Relaxed structures from a DFT study of the etch step (*Si)2(*SiCl)SiCl + HCl(g) → (*Si)(*SiCl)SiCl2 + *SiH (HCl breaking the Si-Si back bond; biaxially strained by +2%) on Si(100)-(2×1), with one Cl on each dimer atom

They can include metastable forms, forms that only their symmetry keeps from distorting, and reference structures, such as a clean host or a free molecule. Many lattices were held, and may come from another functional. Learned potentials proposed many of the starting structures, and made any amorphous part.

A slab (8 Cl, 16 H and 56 Si atoms), relaxed in r2SCAN+rVV10 with the first 32 atoms held:
80
Lattice="11.089 0 0 0 11.089 0 0 0 22.5" pbc="T T F"
H 0.821 0.821 6.004
H 6.364 0.82 6
H 1.951 1.951 6.004
H 7.497 1.952 6
H 3.594 3.594 6.004
H 9.137 3.592 6
H 4.723 4.723 6.004
H 10.269 4.724 6
H 0.82 6.364 6
H 6.366 6.366 6.004
H 1.952 7.497 6
H 7.495 7.495 6.004
H 3.592 9.137 6
H 9.138 9.138 6.004
H 4.724 10.269 6
H 10.268 10.268 6.004
Si 0 0 6.927
Si 5.545 0 6.927
Si 2.772 2.772 6.927
Si 8.317 2.772 6.927
Si 0 5.545 6.927
Si 5.545 5.545 6.927
Si 2.772 8.317 6.927
Si 8.317 8.317 6.927
Si 4.158 1.386 8.286
Si 9.703 1.386 8.286
Si 1.386 4.158 8.286
Si 6.931 4.158 8.286
Si 4.158 6.931 8.286
Si 9.703 6.931 8.286
Si 1.386 9.703 8.286
Si 6.931 9.703 8.286
Si 8.294 0.022 9.62
Si 5.567 2.75 9.62
Si 11.067 2.795 9.619
Si 8.339 5.522 9.619
Si 2.75 5.566 9.62
Si 0.022 8.295 9.62
Si 5.522 8.339 9.619
Si 2.794 11.067 9.62
Si 1.386 1.386 10.87
Si 4.158 4.158 10.871
Si 6.931 6.931 10.87
Si 9.703 9.703 10.871
Si 6.93 1.386 11.04
Si 9.703 4.159 11.04
Si 1.386 6.93 11.04
Si 4.159 9.704 11.04
Si 0 0 12.167
Si 2.772 2.772 12.168
Si 5.545 5.545 12.167
Si 8.317 8.316 12.168
Si 5.545 0 12.423
Si 8.317 2.772 12.422
Si 0 5.544 12.424
Si 2.773 8.317 12.42
Si 9.779 1.311 13.641
Si 4.083 1.463 13.643
Si 1.462 4.083 13.644
Si 6.855 4.235 13.641
Si 4.235 6.856 13.64
Si 9.627 7.007 13.644
Si 7.007 9.627 13.643
Si 1.311 9.778 13.639
Si 2.247 0.523 14.827
Si 0.525 2.245 14.828
Si 5.02 3.299 14.827
Si 3.299 5.021 14.827
Si 7.791 6.069 14.828
Si 6.069 7.791 14.829
Si 10.565 8.844 14.827
Si 8.843 10.565 14.827
Cl 2.727 0.033 16.769
Cl 0.039 2.721 16.772
Cl 5.507 2.82 16.77
Cl 2.821 5.509 16.77
Cl 8.27 5.581 16.771
Cl 5.583 8.273 16.772
Cl 11.052 8.369 16.771
Cl 8.362 11.053 16.77

A slab (8 Cl, 16 H and 56 Si atoms), relaxed in r2SCAN+rVV10 with the first 32 atoms held:
80
Lattice="11.089 0 0 0 11.089 0 0 0 25" pbc="T T F"
H 0.821 0.821 6.004
H 6.364 0.82 6
H 1.951 1.951 6.004
H 7.497 1.952 6
H 3.594 3.594 6.004
H 9.137 3.592 6
H 4.723 4.723 6.004
H 10.269 4.724 6
H 0.82 6.364 6
H 6.366 6.366 6.004
H 1.952 7.497 6
H 7.495 7.495 6.004
H 3.592 9.137 6
H 9.138 9.138 6.004
H 4.724 10.269 6
H 10.268 10.268 6.004
Si 0 0 6.927
Si 5.545 0 6.927
Si 2.772 2.772 6.927
Si 8.317 2.772 6.927
Si 0 5.545 6.927
Si 5.545 5.545 6.927
Si 2.772 8.317 6.927
Si 8.317 8.317 6.927
Si 4.158 1.386 8.286
Si 9.703 1.386 8.286
Si 1.386 4.158 8.286
Si 6.931 4.158 8.286
Si 4.158 6.931 8.286
Si 9.703 6.931 8.286
Si 1.386 9.703 8.286
Si 6.931 9.703 8.286
Si 8.294 0.023 9.618
Si 5.567 2.749 9.618
Si 11.066 2.795 9.618
Si 8.339 5.522 9.618
Si 2.75 5.567 9.617
Si 0.023 8.294 9.618
Si 5.522 8.339 9.618
Si 2.795 11.066 9.618
Si 1.386 1.386 10.867
Si 4.159 4.158 10.866
Si 6.93 6.93 10.866
Si 9.703 9.703 10.867
Si 6.931 1.386 11.038
Si 9.702 4.158 11.038
Si 1.386 6.93 11.038
Si 4.158 9.702 11.038
Si 0 0 12.162
Si 2.772 2.772 12.16
Si 5.545 5.544 12.161
Si 8.316 8.317 12.161
Si 5.544 0 12.417
Si 8.317 2.771 12.418
Si -0.001 5.544 12.418
Si 2.771 8.316 12.418
Si 9.778 1.31 13.635
Si 4.081 1.461 13.633
Si 1.462 4.082 13.633
Si 6.854 4.233 13.634
Si 4.234 6.854 13.634
Si 9.625 7.006 13.634
Si 7.007 9.627 13.634
Si 1.309 9.778 13.635
Si 2.246 0.525 14.817
Si 0.526 2.247 14.817
Si 5.018 3.297 14.817
Si 3.297 5.018 14.817
Si 7.789 6.069 14.818
Si 6.069 7.791 14.818
Si 10.561 8.841 14.818
Si 8.841 10.563 14.82
Cl 2.732 0.042 16.759
Cl 0.04 2.733 16.758
Cl 5.5 2.811 16.759
Cl 2.811 5.501 16.759
Cl 8.271 5.583 16.76
Cl 5.588 8.278 16.76
Cl 11.045 8.354 16.759
Cl 8.357 11.049 16.762

A slab (9 Cl, 17 H and 56 Si atoms), relaxed in r2SCAN+rVV10 with the first 32 atoms held:
82
Lattice="11.089 0 0 0 11.089 0 0 0 25" pbc="T T F"
H 0.821 0.821 6.004
H 6.364 0.82 6
H 1.951 1.951 6.004
H 7.497 1.952 6
H 3.594 3.594 6.004
H 9.137 3.592 6
H 4.723 4.723 6.004
H 10.269 4.724 6
H 0.82 6.364 6
H 6.366 6.366 6.004
H 1.952 7.497 6
H 7.495 7.495 6.004
H 3.592 9.137 6
H 9.138 9.138 6.004
H 4.724 10.269 6
H 10.268 10.268 6.004
Si 0 0 6.927
Si 5.545 0 6.927
Si 2.772 2.772 6.927
Si 8.317 2.772 6.927
Si 0 5.545 6.927
Si 5.545 5.545 6.927
Si 2.772 8.317 6.927
Si 8.317 8.317 6.927
Si 4.158 1.386 8.286
Si 9.703 1.386 8.286
Si 1.386 4.158 8.286
Si 6.931 4.158 8.286
Si 4.158 6.931 8.286
Si 9.703 6.931 8.286
Si 1.386 9.703 8.286
Si 6.931 9.703 8.286
Si 8.3 0.018 9.618
Si 5.563 2.756 9.617
Si 11.072 2.788 9.617
Si 8.334 5.526 9.618
Si 2.75 5.575 9.62
Si 0.03 8.294 9.619
Si 5.513 8.34 9.618
Si 2.794 11.06 9.62
Si 1.387 1.374 10.873
Si 4.157 4.172 10.871
Si 6.916 6.932 10.869
Si 9.72 9.704 10.87
Si 6.923 1.379 11.023
Si 9.715 4.168 11.023
Si 1.405 6.95 11.05
Si 4.139 9.684 11.05
Si 2.773 2.773 12.15
Si 8.319 8.316 12.141
Si 5.526 5.564 12.188
Si 0.023 11.068 12.191
Si 8.321 2.773 12.37
Si 0.019 5.558 12.403
Si 5.527 11.077 12.399
Si 2.769 8.319 12.493
Si 9.769 1.327 13.589
Si 4.075 1.45 13.614
Si 1.472 4.093 13.62
Si 6.87 4.219 13.587
Si 9.64 7.015 13.609
Si 7 9.628 13.602
Si 4.226 6.842 13.739
Si 1.309 9.787 13.748
Si 0.48 2.29 14.785
Si 5.075 3.248 14.778
Si 7.84 6.018 14.777
Si 6.159 7.758 14.8
Si 10.474 8.872 14.838
Si 8.799 10.616 14.778
Si 2.225 0.613 14.853
Si 3.33 4.923 14.858
Cl 2.634 8.293 16.437
Cl 8.293 0.071 16.698
Cl 5.646 2.743 16.69
Cl 11.007 2.787 16.702
Cl 8.309 5.492 16.71
H 3.908 8.423 16.668
Cl 2.72 0.487 16.848
Cl 5.985 8.254 16.828
Cl 10.605 8.384 16.837
Cl 2.876 5.037 16.862

A slab (9 Cl, 17 H and 56 Si atoms), relaxed in r2SCAN+rVV10 with the first 32 atoms held:
82
Lattice="11.089 0 0 0 11.089 0 0 0 25" pbc="T T F"
H 0.821 0.821 6.004
H 6.364 0.82 6
H 1.951 1.951 6.004
H 7.497 1.952 6
H 3.594 3.594 6.004
H 9.137 3.592 6
H 4.723 4.723 6.004
H 10.269 4.724 6
H 0.82 6.364 6
H 6.366 6.366 6.004
H 1.952 7.497 6
H 7.495 7.495 6.004
H 3.592 9.137 6
H 9.138 9.138 6.004
H 4.724 10.269 6
H 10.268 10.268 6.004
Si 0 0 6.927
Si 5.545 0 6.927
Si 2.772 2.772 6.927
Si 8.317 2.772 6.927
Si 0 5.545 6.927
Si 5.545 5.545 6.927
Si 2.772 8.317 6.927
Si 8.317 8.317 6.927
Si 4.158 1.386 8.286
Si 9.703 1.386 8.286
Si 1.386 4.158 8.286
Si 6.931 4.158 8.286
Si 4.158 6.931 8.286
Si 9.703 6.931 8.286
Si 1.386 9.703 8.286
Si 6.931 9.703 8.286
Si 8.301 0.017 9.617
Si 5.564 2.754 9.618
Si 11.071 2.789 9.618
Si 8.333 5.527 9.617
Si 2.75 5.575 9.618
Si 0.03 8.294 9.62
Si 5.514 8.34 9.62
Si 2.795 11.059 9.62
Si 1.385 1.37 10.87
Si 4.159 4.173 10.869
Si 6.917 6.932 10.871
Si 9.715 9.702 10.872
Si 6.921 1.373 11.024
Si 9.711 4.167 11.022
Si 1.407 6.95 11.05
Si 4.14 9.684 11.052
Si 2.774 2.771 12.141
Si 8.315 8.316 12.15
Si 5.525 5.565 12.189
Si 0.02 11.066 12.191
Si 8.316 2.768 12.37
Si 0.013 5.563 12.398
Si 5.532 11.07 12.406
Si 2.772 8.319 12.495
Si 9.763 1.32 13.589
Si 4.074 1.449 13.61
Si 1.462 4.089 13.603
Si 6.87 4.218 13.585
Si 9.639 7.014 13.613
Si 6.997 9.615 13.623
Si 4.248 6.862 13.744
Si 1.301 9.778 13.747
Si 2.218 0.611 14.837
Si 0.475 2.287 14.776
Si 5.071 3.248 14.777
Si 3.331 4.928 14.804
Si 7.844 6.011 14.778
Si 8.799 10.611 14.787
Si 6.169 7.756 14.864
Si 10.475 8.864 14.854
Cl 2.799 8.45 16.46
Cl 8.302 0.085 16.703
Cl 5.599 2.779 16.71
Cl 11.026 2.784 16.7
Cl 8.359 5.433 16.686
H 2.689 7.175 16.691
Cl 2.701 0.477 16.837
Cl 2.842 5.094 16.834
Cl 10.6 8.371 16.849
Cl 6.062 8.206 16.869

A slab (9 Cl, 17 H and 56 Si atoms), relaxed in r2SCAN+rVV10 with the first 32 atoms held:
82
Lattice="11.089 0 0 0 11.089 0 0 0 25" pbc="T T F"
H 0.821 0.821 6.004
H 6.364 0.82 6
H 1.951 1.951 6.004
H 7.497 1.952 6
H 3.594 3.594 6.004
H 9.137 3.592 6
H 4.723 4.723 6.004
H 10.269 4.724 6
H 0.82 6.364 6
H 6.366 6.366 6.004
H 1.952 7.497 6
H 7.495 7.495 6.004
H 3.592 9.137 6
H 9.138 9.138 6.004
H 4.724 10.269 6
H 10.268 10.268 6.004
Si 0 0 6.927
Si 5.545 0 6.927
Si 2.772 2.772 6.927
Si 8.317 2.772 6.927
Si 0 5.545 6.927
Si 5.545 5.545 6.927
Si 2.772 8.317 6.927
Si 8.317 8.317 6.927
Si 4.158 1.386 8.286
Si 9.703 1.386 8.286
Si 1.386 4.158 8.286
Si 6.931 4.158 8.286
Si 4.158 6.931 8.286
Si 9.703 6.931 8.286
Si 1.386 9.703 8.286
Si 6.931 9.703 8.286
Si 8.295 0.023 9.618
Si 5.568 2.75 9.618
Si 11.066 2.795 9.619
Si 8.339 5.522 9.618
Si 2.75 5.567 9.618
Si 0.022 8.294 9.618
Si 5.522 8.339 9.618
Si 2.794 11.067 9.618
Si 1.385 1.386 10.868
Si 4.159 4.158 10.868
Si 6.931 6.931 10.867
Si 9.703 9.703 10.868
Si 6.931 1.386 11.039
Si 9.702 4.157 11.04
Si 1.386 6.93 11.039
Si 4.158 9.703 11.038
Si 0 -0.001 12.164
Si 2.773 2.772 12.163
Si 5.546 5.544 12.163
Si 8.318 8.316 12.164
Si 5.544 0 12.419
Si 8.317 2.771 12.422
Si 11.088 5.544 12.42
Si 2.771 8.318 12.418
Si 9.779 1.308 13.639
Si 4.082 1.461 13.637
Si 1.46 4.08 13.636
Si 6.855 4.234 13.639
Si 4.233 6.855 13.633
Si 9.627 7.007 13.638
Si 7.008 9.628 13.635
Si 1.31 9.778 13.636
Si 2.248 0.521 14.823
Si 0.527 2.244 14.824
Si 5.019 3.296 14.822
Si 3.298 5.018 14.814
Si 7.792 6.07 14.822
Si 6.069 7.791 14.814
Si 10.566 8.84 14.823
Si 8.844 10.561 14.824
Cl 2.734 0.026 16.76
Cl 0.042 2.731 16.764
Cl 5.501 2.813 16.763
Cl 2.808 5.507 16.759
Cl 8.273 5.595 16.766
Cl 5.59 8.284 16.763
Cl 11.058 8.364 16.763
Cl 8.359 11.038 16.765
H 3.228 8.017 18.119
Cl 2.788 8.316 19.284

A slab (9 Cl, 17 H and 56 Si atoms), relaxed in r2SCAN+rVV10 with the first 32 atoms held:
82
Lattice="11.089 0 0 0 11.089 0 0 0 25" pbc="T T F"
H 0.821 0.821 6.004
H 6.364 0.82 6
H 1.951 1.951 6.004
H 7.497 1.952 6
H 3.594 3.594 6.004
H 9.137 3.592 6
H 4.723 4.723 6.004
H 10.269 4.724 6
H 0.82 6.364 6
H 6.366 6.366 6.004
H 1.952 7.497 6
H 7.495 7.495 6.004
H 3.592 9.137 6
H 9.138 9.138 6.004
H 4.724 10.269 6
H 10.268 10.268 6.004
Si 0 0 6.927
Si 5.544 0 6.927
Si 2.772 2.772 6.927
Si 8.317 2.772 6.927
Si 0 5.544 6.927
Si 5.544 5.544 6.927
Si 2.772 8.317 6.927
Si 8.317 8.317 6.927
Si 4.158 1.386 8.286
Si 9.703 1.386 8.286
Si 1.386 4.158 8.286
Si 6.931 4.158 8.286
Si 4.158 6.931 8.286
Si 9.703 6.931 8.286
Si 1.386 9.703 8.286
Si 6.931 9.703 8.286
Si 2.783 0.007 9.611
Si 8.286 0.024 9.617
Si 5.55 2.754 9.626
Si 11.073 2.794 9.63
Si 8.367 5.51 9.62
Si 2.749 5.558 9.623
Si 0.026 8.273 9.616
Si 5.526 8.342 9.606
Si 6.953 6.928 10.832
Si 9.697 9.687 10.838
Si 1.391 1.406 10.904
Si 4.136 4.151 10.901
Si 6.914 1.392 11.041
Si 4.164 9.742 10.991
Si 9.732 4.149 11.076
Si 1.389 6.91 11.053
Si 5.563 5.56 12.119
Si 8.326 8.299 12.143
Si 11.063 11.072 12.13
Si 2.77 2.776 12.264
Si 2.768 8.38 12.335
Si 8.292 2.775 12.425
Si 5.532 11.087 12.422
Si 0.048 5.512 12.508
Si 4.289 6.986 13.482
Si 9.713 1.24 13.595
Si 6.822 4.26 13.629
Si 9.615 6.98 13.633
Si 7.003 9.607 13.605
Si 1.284 9.765 13.591
Si 4.066 1.416 13.704
Si 1.445 3.982 13.834
H 3.399 5.98 14.125
Si 7.768 6.08 14.828
Si 6.066 7.813 14.814
Si 10.56 8.806 14.791
Si 8.826 10.502 14.811
Si 2.193 0.445 14.864
Si 0.385 2.124 14.854
Si 5.131 3.185 14.905
Si 3.097 4.308 15.601
Cl 6.098 2.475 16.583
Cl 10.598 2.638 16.655
Cl 3.047 6.07 16.667
Cl 11.036 8.304 16.731
Cl 5.635 8.374 16.743
Cl 2.693 10.739 16.698
Cl 8.22 5.637 16.786
Cl 8.396 10.878 16.786
Cl 2.712 2.956 17.125
